Relaxed crystal structures

Ba2PtAg (Amm2), relaxed in r2SCAN:
{"group": "Amm2", "cell": {"a": 4.765, "b": 4.515, "c": 12.036}, "sites": [["Ba", "2a", 0, 0, 0.135], ["Ba", "2b", 0.5, 0, 0.8594], ["Ag", "2a", 0, 0, 0.4316], ["Pt", "2b", 0.5, 0, 0.5715]]}

Ba2PdAg (Amm2), relaxed in r2SCAN:
{"group": "Amm2", "cell": {"a": 4.817, "b": 4.542, "c": 12.217}, "sites": [["Ba", "2a", 0, 0, 0.136], ["Ba", "2b", 0.5, 0, 0.8623], ["Ag", "2a", 0, 0, 0.4328], ["Pd", "2b", 0.5, 0, 0.5659]]}

Ba2AgGe (Amm2), relaxed in r2SCAN:
{"group": "Amm2", "cell": {"a": 4.806, "b": 5.08, "c": 11.416}, "sites": [["Ba", "2a", 0, 0, 0.137], ["Ba", "2b", 0.5, 0, 0.849], ["Ag", "2a", 0, 0, 0.4467], ["Ge", "2b", 0.5, 0, 0.5466]]}

Ba2RhAg (Amm2), relaxed in r2SCAN:
{"group": "Amm2", "cell": {"a": 4.723, "b": 4.57, "c": 11.746}, "sites": [["Ba", "2a", 0, 0, 0.136], ["Ba", "2b", 0.5, 0, 0.8581], ["Ag", "2a", 0, 0, 0.4362], ["Rh", "2b", 0.5, 0, 0.5577]]}

BaSrPdAg (Pmmn), relaxed in r2SCAN:
{"group": "Pmmn", "origin": 2, "cell": {"a": 4.817, "b": 4.415, "c": 11.943}, "sites": [["Ba", "2a", 0.25, 0.25, 0.8719], ["Ag", "2a", 0.25, 0.25, 0.2014], ["Pd", "2b", 0.25, 0.75, 0.669], ["Sr", "2b", 0.25, 0.75, 0.4028]]}

Ba2PtAg (Pmmn), relaxed in r2SCAN:
{"group": "Pmmn", "origin": 2, "cell": {"a": 4.862, "b": 4.502, "c": 11.944}, "sites": [["Ba", "2a", 0.25, 0.25, 0.8723], ["Ag", "2a", 0.25, 0.25, 0.1895], ["Pt", "2b", 0.25, 0.75, 0.6735], ["Ba", "2b", 0.25, 0.75, 0.4012]]}

Ba2PtAg (P21/m), relaxed in r2SCAN:
{"group": "P2_1/m", "cell": {"a": 9.035, "b": 4.721, "c": 6.511, "beta": 110.9}, "sites": [["Ba", "2e", 0.0603, 0.75, 0.2833], ["Ba", "2e", 0.5783, 0.75, 0.2672], ["Pt", "2e", 0.7853, 0.25, 0.1401], ["Ag", "2e", 0.2833, 0.25, 0.1443]]}

Ba2PtAg (Pmn21), relaxed in r2SCAN:
{"group": "Pmn2_1", "cell": {"a": 4.681, "b": 8.534, "c": 6.475}, "sites": [["Ba", "2a", 0, 0.9411, 0.13], ["Ba", "2a", 0, 0.4197, 0.3593], ["Pt", "2a", 0, 0.7879, 0.6279], ["Ag", "2a", 0, 0.2859, 0.8772]]}
